Relaxed surfaces of SiW2 (P4/nmm)

Miller indices refer to the conventional cell with roughly a = 3.2 Å, c = 8.7 Å. A slab's termination, or an adsorbate's site, needn't be the most stable one. Unless it was free, the lattice is the bulk crystal's, which may come from another functional.

A (001) slab (2 Si and 4 W atoms), relaxed in r2SCAN:
6
Lattice="3.1849 0 0 0 3.1849 0 0 0 22.0256" pbc="T T F"
Si 2.389 2.389 7.459
W 0.796 0.796 8.67
W 2.389 2.389 10.222
W 0.796 0.796 11.803
W 2.389 2.389 13.355
Si 0.796 0.796 14.567

A (001) slab with H2O added as an adsorbate (2 H, 1 O, 8 Si and 16 W atoms), relaxed in r2SCAN with the first 12 atoms held:
27
Lattice="6.3698 0 0 0 6.3698 0 0 0 22.0256" pbc="T T F"
Si 2.389 2.389 6.209
Si 5.574 2.389 6.209
Si 2.389 5.574 6.209
Si 5.574 5.574 6.209
W 0.796 0.796 7.42
W 3.981 0.796 7.42
W 0.796 3.981 7.42
W 3.981 3.981 7.42
W 2.389 2.389 8.972
W 5.574 2.389 8.972
W 2.389 5.574 8.972
W 5.574 5.574 8.972
W 0.796 0.796 10.51
W 3.985 3.977 10.544
W 3.979 0.796 10.598
W 0.796 3.983 10.597
W 2.377 2.378 12.105
W 5.583 2.379 12.1
W 2.387 5.574 12.092
W 5.584 5.584 12.105
Si 0.796 0.796 13.254
Si 3.987 3.974 13.284
Si 3.982 0.804 13.48
Si 0.789 3.98 13.481
O 1.019 0.569 15.224
H 1.988 0.689 15.313
H 0.874 5.972 15.312

A (001) slab with NH3 added as an adsorbate (3 H, 1 N, 8 Si and 16 W atoms), relaxed in r2SCAN with the first 12 atoms held:
28
Lattice="6.3698 0 0 0 6.3698 0 0 0 22.0256" pbc="T T F"
Si 2.389 2.389 6.209
Si 5.574 2.389 6.209
Si 2.389 5.574 6.209
Si 5.574 5.574 6.209
W 0.796 0.796 7.42
W 3.981 0.796 7.42
W 0.796 3.981 7.42
W 3.981 3.981 7.42
W 2.389 2.389 8.972
W 5.574 2.389 8.972
W 2.389 5.574 8.972
W 5.574 5.574 8.972
W 3.981 0.797 10.546
W 0.796 3.981 10.509
W 0.796 0.796 10.595
W 3.981 3.981 10.598
W 2.378 2.397 12.102
W 5.584 2.397 12.102
W 2.378 5.566 12.099
W 5.584 5.566 12.099
Si 3.981 0.795 13.283
Si 0.796 3.985 13.266
Si 0.796 0.798 13.494
Si 3.981 3.983 13.482
N 0.796 4.017 15.221
H 0.796 4.99 15.526
H 1.634 3.55 15.559
H 6.328 3.55 15.559
